Relaxed structures: amorphous Si76B12Zn12 oxide

A learned potential made each cell by melting and quenching, and DFT then relaxed it at 0 K.

A cell of the glass, with its volume free (B4O64Si27Zn4), relaxed in r2SCAN+rVV10:
99
Lattice="11.3246 0 0 0 11.3246 0 0 0 11.3246" pbc="T T T"
O 6.904 6.188 0.046
Si 0.6 8.402 0.008
B 4.347 11.255 0.208
O 9.604 1.463 0.331
O 7.119 3.002 0.38
O 5.592 0.645 0.509
B 10.534 6.297 0.674
O 11.193 9.633 0.755
O 4.286 9.861 0.773
O 0.865 1.902 0.929
O 3.2 0.569 1.028
Si 2.463 2.012 0.975
O 1.768 7.728 0.976
O 0.283 5.566 1.156
O 9.307 6.166 1.207
O 5.026 4.026 1.395
Si 7.698 6.295 1.437
Si 10.702 1.64 1.481
Si 6.551 3.646 1.772
O 2.92 5.457 1.849
Si 1.562 6.31 1.82
O 8.911 9.632 2.171
Si 10.47 10.029 2.156
O 2.844 2.852 2.334
O 7.354 4.938 2.304
O 7.282 7.613 2.276
O 10.669 0.283 2.374
O 10.228 2.844 2.448
Si 3.768 4.188 2.387
Zn 3.433 10.425 2.408
O 6.632 2.473 2.852
Si 7.619 9.042 2.95
O 6.372 10.07 2.865
O 1.169 6.668 3.323
O 11.214 9.231 3.35
O 4.623 -0.001 3.745
O 2.057 10.723 3.724
B 5.968 11.087 3.696
O 4.385 4.34 3.862
Si 10.101 3.023 4.048
Si 7.11 2.096 4.35
O 6.864 0.497 4.443
O 10.227 4.589 4.4
Si 0.969 9.773 4.443
O 7.831 8.9 4.541
O 8.665 2.448 4.551
Zn 3.225 0.673 4.767
O 11.323 2.265 4.777
Si 1.452 6.938 4.879
O 8.958 6.669 5.148
O 1.77 8.505 5.069
O 6.131 2.934 5.342
Si 5.124 4.209 5.293
O 2.675 6.024 5.377
O 5.936 5.576 5.607
Si 10.14 5.667 5.587
O 0.116 10.488 5.612
O 0.151 6.553 5.737
Si 8.353 8.022 5.776
O 2.264 1.52 5.988
Si 0.943 2.383 6.106
O 1.329 3.954 6.355
O 3.983 4.029 6.426
Si 2.611 4.902 6.56
O 9.469 8.886 6.551
O 7.19 7.561 6.808
Si 10.361 10.199 6.785
O 9.419 0.176 6.956
O 9.836 5.017 7.026
Si 6.4 6.165 7.054
O 0.016 1.941 7.362
O 8.742 2.681 7.427
Si 9.832 1.527 7.763
O 7.309 5.004 7.76
Si 8.754 4.235 7.938
O 2.593 5.718 7.956
O 5.151 6.478 8.011
O 2.578 10.492 8.084
O 11.185 9.955 8.163
O 3.278 1.937 8.63
Si 3.895 5.969 8.917
Si 1.202 10.201 8.978
Si 2.93 0.43 9.124
O 9.93 1.21 9.342
O 4.245 4.467 9.423
O 9.063 4.227 9.506
Si 4.026 2.92 9.718
O 1.417 0.281 9.815
O 5.534 2.344 9.822
O 1.362 8.951 10.023
O 3.601 6.972 10.1
O 4.074 11.226 10.127
O 7.766 0.987 10.246
B 9.109 1.239 10.411
Zn 7.616 4.818 10.412
Si 6.47 1.651 10.935
O 3.077 2.8 11.035
O 10.801 7.272 11.05
Zn 3.847 8.454 11.034

A cell of the glass, with its volume free (B4O65Si27Zn5), relaxed in r2SCAN+rVV10:
101
Lattice="11.4476 0 0 0 11.4476 0 0 0 11.4476" pbc="T T T"
Si 3.901 3.101 0.052
Si 3.898 0.179 0.216
O 9.357 5.737 0.16
O 0.808 9.495 0.21
O 11.326 0.525 0.285
Si 0.933 4.16 0.406
O 4.101 1.673 0.754
Si 8.01 6.391 0.764
O 4.792 4.081 0.951
B 5.519 5.242 1.011
O 6.879 5.213 1.019
O 4.792 6.409 1.057
O 0.061 3.029 1.183
B 1.052 8.571 1.216
O 1.27 5.437 1.303
O 2.501 8.287 1.433
O 4.043 10.598 1.441
Si 11.38 1.473 1.599
Zn 2.99 6.27 1.67
O 0.18 7.955 1.967
O 8.534 6.931 2.218
Si 3.359 9.406 2.255
O 1.28 1.025 2.405
O 10.128 1.264 2.592
Zn 0.447 6.302 2.905
O 4.58 8.733 3.077
O 2.26 10.08 3.225
O 7.213 8.974 3.272
O 2.429 5.911 3.506
Si 7.951 7.56 3.544
Si 1.906 0.165 3.6
B 9.564 1.642 3.789
Si 5.794 9.421 3.92
O 3.253 0.938 4.042
O 8.731 2.664 3.957
O 5.588 11.019 4.028
O 10.836 5.674 4.343
O 6.976 6.45 4.257
O 9.174 7.792 4.665
O 0.875 11.392 4.808
Si 4.53 0.447 4.9
Si 3.183 5.597 4.862
O 9.887 0.858 4.956
O 3.944 4.135 4.954
O 4.321 6.719 5.08
O 5.297 1.804 5.336
Si 9.892 6.399 5.345
O 5.841 8.835 5.419
Zn 8.487 3.005 5.733
O 6.492 4.145 5.698
Si 7.033 5.703 5.706
Si 11.204 0.504 5.792
Si 5.045 3.326 5.82
O 8.644 5.508 5.97
O 3.913 10.907 6.044
O 2.172 5.719 6.111
Si 5.066 7.636 6.162
Zn 9.585 9.116 6.253
O 0.442 1.669 6.644
O 10.57 7.191 6.617
O 6.189 6.597 6.783
O 10.808 10.689 6.843
O 3.958 8.378 7.08
O 1.729 9.801 7.201
Si 3.356 9.898 7.185
O 8.148 8.909 7.338
O 9.039 2.706 7.399
O 4.64 3.204 7.368
O 0.646 4.17 7.497
Si 1.759 5.352 7.608
Si 0.749 2.605 7.931
O 7.534 0.088 8.027
Si 0.389 10.074 8.057
Si 11.045 7.179 8.201
O 1.11 6.653 8.297
O 2.295 2.346 8.393
Si 7.576 9.903 8.424
O 3.006 4.863 8.514
O 11.048 8.753 8.515
Si 3.587 3.338 8.579
O 3.758 10.509 8.597
Si 9.461 2.603 8.914
O 6.128 9.402 8.91
O 11.081 2.293 9.037
O 10.063 6.349 9.132
B 8.301 0.243 9.2
O 0.546 10.959 9.372
O 8.748 1.393 9.723
O 9.141 3.964 9.722
Si 4.809 9.937 9.686
O 8.537 10.405 9.698
O 4.392 3.073 9.945
Si 10.03 5.179 10.27
O 0.098 4.68 10.556
O 4.218 8.739 10.556
O 5.069 11.261 10.607
O 2.41 0.067 11.046
Si 0.894 10.958 10.977
O 7.379 7.534 11.307
Zn 5.575 7.782 11.307
O 2.339 3.499 11.388

A cell of the glass, with its volume free (B4O64Si27Zn4), relaxed in r2SCAN+rVV10:
99
Lattice="11.188 0 0 0 11.188 0 0 0 11.188" pbc="T T T"
Si 1.621 4.473 0.093
O 4.605 9.827 0.094
O 9.318 3.385 0.186
Zn 10.894 2.124 0.345
O 1.32 2.952 0.27
O 0.341 5.496 0.491
Zn 9.244 5.184 0.602
Si 0.576 7.133 0.597
O 2.163 7.432 0.604
O 10.989 0.247 1.001
Si 3.412 6.468 1.012
O 2.844 4.958 1.07
Si 5.51 9.78 1.415
Si 1.332 10.983 1.359
O 6.399 2.55 1.49
O 6.492 11.055 1.49
O 6.2 8.244 1.591
Zn 8.233 7.629 1.729
O 11.059 7.596 1.989
O 2.072 0.918 2.232
O 1.383 9.638 2.238
O 8.593 5.688 2.324
Si 6.62 1.218 2.394
O 4.025 6.881 2.442
O 4.626 9.507 2.795
Si 5.141 7.949 2.906
O 8.098 1.309 3.075
Si 0.351 8.739 3.077
O 8.196 8.626 3.273
O 10.322 9.66 3.539
O 5.554 1.087 3.611
B 2 1.174 3.566
Si 8.78 5.151 3.821
O 9.131 3.553 3.943
O 1.148 2.178 3.975
B 9.051 9.327 3.999
O 5.736 7.438 4.28
Si 8.416 2.204 4.428
O 1.069 8.113 4.362
O 2.76 0.449 4.456
O 10.063 5.842 4.542
O 7.446 5.468 4.658
O 2.797 3.959 4.85
O 6.978 2.615 5.106
Si 5.931 1.367 5.183
Si 1.53 3.027 5.309
Si 6.238 6.278 5.305
O 2.883 6.585 5.311
O 8.75 9.754 5.274
O 9.151 1.215 5.5
O 5.047 5.218 5.624
Si 1.601 7.472 5.733
O 0.315 3.944 5.811
Si 3.446 5.139 5.751
O 6.769 0.161 5.885
Si 10.705 5.351 5.944
Si 3.16 0.846 5.995
O 4.578 1.648 5.99
Si 8.373 11.067 6.099
O 2.01 1.925 6.428
O 0.489 6.534 6.432
O 6.709 7.011 6.659
O 2.01 8.56 6.844
O 3.4 10.71 6.878
O 9.521 5.114 7.003
O 2.877 4.809 7.236
O 4.532 8.212 7.452
Si 3.275 9.245 7.568
O 8.731 10.769 7.657
Si 6.049 7.814 7.894
O 6.766 9.211 8.219
B 9.423 4.84 8.328
O 8.94 3.628 8.704
Si 3.179 4.32 8.729
O 9.179 8.271 8.669
Si 8.245 9.631 8.726
O 3.266 2.7 8.833
O 4.637 4.911 9.064
O 6.29 6.858 9.204
O 3.052 9.438 9.155
O 9.814 5.761 9.269
O 3.994 0.631 9.672
O 2.043 4.877 9.744
B 3.971 1.983 9.753
Si 9.641 7.277 9.848
O 9.791 1.39 9.949
Si 8.802 2.655 9.992
Si 5.506 5.769 10.101
O 7.221 2.3 10.162
O 8.238 10.051 10.272
Si 3.45 10.459 10.331
O 11.063 7.811 10.486
O 4.669 2.633 10.74
O 6.385 4.677 10.972
Zn 9.649 10.921 10.976
Si 6.168 3.042 11.148
O 4.56 6.613 11.09
O 8.704 7.002 11.159
O 2.115 10.76 11.166

A cell of the glass, with its volume free (B4O64Si27Zn4), relaxed in r2SCAN+rVV10:
99
Lattice="11.491 0 0 0 11.491 0 0 0 11.491" pbc="T T T"
O 4.663 4.256 0.048
O 6.596 2.427 0.128
O 4.427 6.918 0.086
Si 9.994 11.468 0.458
O 10.052 7.005 0.585
O 5.453 10.739 0.557
O 8.97 3.401 0.676
Si 10.432 2.806 1.026
Si 7.541 2.953 1.299
O 10.226 1.232 1.447
O 6.745 6.746 1.402
O 9.841 10.136 1.35
Si 5.152 7.129 1.511
Zn 4.544 4.22 1.898
O 4.976 8.653 1.994
Si 5.715 10.081 2.024
O 6.804 4.191 2.072
O 11.104 3.661 2.185
Si 9.958 6.766 2.162
O 7.322 9.848 2.226
O 7.818 1.804 2.407
Si 7.287 5.697 2.543
O 8.887 5.618 2.558
Si 8.881 9.601 2.569
O 4.57 6.114 2.667
O 11.394 6.249 2.727
O 9.369 8.109 2.883
O 3.999 2.877 3.052
O 1.871 4.469 3.139
Si 0.258 4.737 3.242
O 5.077 10.978 3.225
B 8.176 1.863 3.719
Si 2.653 3.194 3.799
O 1.617 1.93 3.863
O 9.189 10.43 3.929
O 6.651 6.086 3.953
O 9.45 1.518 4.137
B 5.222 6.259 4.13
O 0.139 11.362 4.422
Si 10.046 0.103 4.596
O 7.259 2.252 4.633
O 4.866 7.551 4.624
Si 4.49 11.166 4.74
O 11.268 4.556 4.753
O 2.854 11.294 4.79
Si 1.494 0.676 4.853
O 4.702 5.198 4.941
O 5.09 1.021 5.446
O 2.816 3.519 5.432
O 5 9.936 5.649
Si 6.524 1.593 5.9
Si 4.888 8.36 5.994
Si 3.763 4.678 6.091
Zn 0.847 4.581 6.211
O 9.769 0.012 6.262
O 7.4 0.306 6.424
O 1.069 1.158 6.381
O 2.643 5.751 6.661
O 3.503 8.203 6.837
B 8.577 0.084 7.004
O 6.104 7.879 6.973
O 6.569 2.666 7.083
O 4.536 4.196 7.417
O 6.92 5.337 7.36
Si 1.43 2.049 7.718
O 1.148 3.587 7.72
Si 2.73 7.062 7.668
Zn 11.138 11.362 7.685
Si 6.097 4.019 7.836
O 1.18 7.36 7.935
O 0.64 9.893 7.92
Si 6.848 6.842 7.975
O 2.851 1.487 8.226
O 8.361 7.365 8.218
O 8.819 11.397 8.343
O 0.286 1.392 8.802
Si 0.498 8.58 8.788
O 10.416 8.13 9.019
B 9.065 8.236 8.977
O 3.509 6.839 9.071
O 6.294 3.85 9.416
O 6.08 6.724 9.399
O 6.486 11.015 9.649
Si 3.355 1.16 9.734
O 8.439 9.228 9.713
Si 8.07 10.796 9.703
O 3.842 11.136 9.914
Si 4.718 7.322 10.042
O 4.595 2.07 10.05
O 4.979 8.912 10.088
O 1.125 8.618 10.281
Si 0.5 1.384 10.454
Si 5.185 10.446 10.467
O 2.08 1.41 10.715
Si 5.501 3.227 10.695
O 11.29 0 10.954
O 8.698 0.084 10.972
O 11.313 2.682 11.142
Zn 11.381 7.848 11.295

A cell of the glass, with its volume free (B4O62Si26Zn4), relaxed in r2SCAN+rVV10:
96
Lattice="11.32 0 0 0 11.32 0 0 0 11.32" pbc="T T T"
O 4.383 3.971 0.101
Zn 7.016 9.88 0.074
Si 10.71 11.066 0.223
O 6.763 2.077 0.372
Si 5.661 4.97 0.39
O 1.155 7.384 0.439
O 4.866 6.334 0.831
O 0.226 0.916 0.923
O 2.046 4.913 0.919
O 2.522 9.686 0.87
O 4.567 0.08 1.169
O 9.495 10.586 1.159
O 6.73 4.668 1.558
Si 1.519 6.284 1.566
Zn 6.277 0.931 1.741
Si 3.83 10.077 1.71
O 9.109 4.645 1.773
O 4.696 8.712 1.824
B 7.894 5.214 2.032
O 7.103 10.482 1.961
Si 4.358 7.143 2.128
Si 0.636 1.782 2.243
O 2.152 2.201 2.187
O 11.071 3.135 2.319
O 0.183 5.836 2.364
O 2.756 6.927 2.411
Zn 3.725 1.419 2.513
Si 8.626 10.243 2.466
Si 10.482 4.577 2.636
O 7.853 6.333 2.81
O 8.91 8.72 2.917
O 3.353 10.588 3.203
O 0.229 0.842 3.529
O 5.118 6.676 3.474
O 5.185 1.682 3.73
O 9.038 11.228 3.676
Si 8.388 7.479 3.8
O 10.151 4.722 4.232
Si 10.37 0.318 4.499
O 7.127 7.917 4.707
O 4.695 8.923 4.694
Si 3.657 10.115 4.736
O 9.594 6.983 4.775
Si 5.551 7.569 4.754
B 10.23 5.822 5.05
Si 4.59 1.553 5.241
O 3.064 2.171 5.29
O 2.209 9.688 5.285
O 10.918 10.341 5.339
O 9.935 1.519 5.475
O 4.344 11.295 5.589
O 0.897 3.254 6.038
O 5.162 6.852 6.134
O 10.995 5.694 6.207
Si 0.998 10.292 6.159
Si 1.912 2.026 6.391
O 1.291 0.542 6.459
O 5.265 2.255 6.519
O 7.732 2.263 6.66
Si 9.296 2.06 6.838
Si 11.285 4.264 6.872
O 9.926 3.516 7.232
Si 6.441 2.707 7.529
O 3.411 8.236 7.543
O 0.969 9.339 7.477
Si 4.874 7.537 7.587
O 6.442 4.305 7.738
O 9.608 1.009 8.035
O 2.288 2.292 7.966
O 6.001 8.612 7.99
O 1.352 6.782 8.247
Si 1.968 8.314 8.246
O 8.644 8.971 8.245
O 0.892 4.456 8.369
O 7.556 6.573 8.493
O 4.936 6.281 8.618
Si 6.379 5.516 8.797
B 1.666 5.624 8.834
Si 7.386 8.184 8.836
Zn 8.803 10.656 8.879
O 6.39 2.038 8.989
Si 1.294 2.828 9.112
O 11.189 2.266 9.35
B 9.955 1.525 9.441
O 2.595 5.396 9.777
O 2.156 8.778 9.768
O 8.85 2.231 9.984
O 10.199 0.228 10.098
O 7.439 11.303 10.164
Si 7.346 1.619 10.275
O 6.474 5.031 10.332
O 7.094 8.338 10.419
O 2.126 2.99 10.458
Si 2.864 4.313 11.013
Si 1.517 8.875 11.241
O 0.167 9.707 11.206

A cell of the glass, with its volume free (B6O65Si26Zn4), relaxed in r2SCAN+rVV10:
101
Lattice="11.2526 0 0 0 11.2526 0 0 0 11.2526" pbc="T T T"
O 6.981 0.95 0.088
Si 7.27 8.604 0.764
Si 0.875 3.692 0.906
O 2.341 9.005 0.895
O 8.641 9.419 0.868
O 0.206 10.57 0.946
O 1.915 2.524 1.205
O 10.575 3.324 1.223
Si 9.024 3.768 1.16
O 6.029 9.505 1.295
Si 6.789 1.662 1.543
O 7.351 7.236 1.612
O 5.432 2.446 1.69
O 8.138 2.539 1.726
Zn 3.648 2.583 1.736
Si 1.227 9.675 1.845
O 1.239 4.988 1.85
Zn 9.368 10.629 2.015
O 8.697 5.036 2.083
O 6.924 0.381 2.576
O 6.031 5.223 2.593
Si 7.488 5.969 2.579
O 0.423 8.513 2.643
Si 5.886 10.371 2.619
O 4.4 11 2.646
O 3.683 4.85 2.808
O 1.89 10.578 2.998
Si 2.093 5.115 3.204
O 10.157 0.279 3.341
B 4.868 5.428 3.257
O 2.868 1.658 3.647
Si 3.174 0.001 3.668
O 6.211 9.347 3.842
O 1.819 6.563 3.855
Si 0.69 7.726 4.041
O 7.919 6.336 4.085
O 1.724 3.958 4.285
O 4.824 6.268 4.333
O 10.543 7.044 4.474
Si 1.87 2.419 4.727
Si 10.297 0.898 4.784
O 0.441 1.742 4.919
Si 9.027 7.003 5.041
O 7.71 10.988 5.024
O 8.51 8.553 5.129
O 1.295 8.773 5.136
Si 7.188 9.49 5.124
O 9.048 1.877 5.24
O 3.607 10.953 5.175
O 6.269 1.989 5.434
Zn 4.682 1.139 5.629
B 4.5 6.271 5.649
Si 7.637 1.207 5.703
O 10.428 10.976 5.934
O 2.773 2.289 6.105
O 4.238 5.072 6.282
O 4.501 7.458 6.321
O 9.035 6.199 6.433
O 6.367 9.262 6.498
Si 1.162 8.958 6.742
B 10.019 9.974 6.725
O 10.794 8.872 7.002
O 7.665 0.807 7.289
Si 5.709 7.989 7.253
O 6.711 6.742 7.4
O 1.898 7.717 7.424
O 8.881 9.966 7.512
O 1.639 10.337 7.453
B 3.901 4.836 7.591
Si 2.754 2.491 7.742
Si 8.157 6.111 7.809
O 3.952 3.531 8.043
B 8.074 10.993 7.982
O 1.346 3.11 8.168
O 7.861 4.581 8.305
O 3.031 1.054 8.418
O 3.443 5.811 8.431
O 0.814 5.662 8.528
Si 2.071 6.665 8.622
O 5.225 8.494 8.693
O 10.248 3.773 8.876
Si 2.074 11.052 8.853
O 8.889 6.848 9.001
Si 0.521 4.17 9.079
Zn 9.513 8.513 9.126
O 7.8 10.866 9.309
O 8.241 2.194 9.4
Si 8.72 3.725 9.375
O 0.878 0.437 9.773
O 2.893 10 9.76
O 10.784 9.543 9.853
O 2.116 7.448 10.028
B 5.528 8.322 10.019
Si 8.171 0.857 10.282
O 6.818 8.278 10.468
O 0.983 4.151 10.611
Si 10.988 10.888 10.644
Si 2.942 8.672 10.69
O 9.666 0.58 10.907
O 8.611 4.226 10.91
O 4.476 8.204 10.883
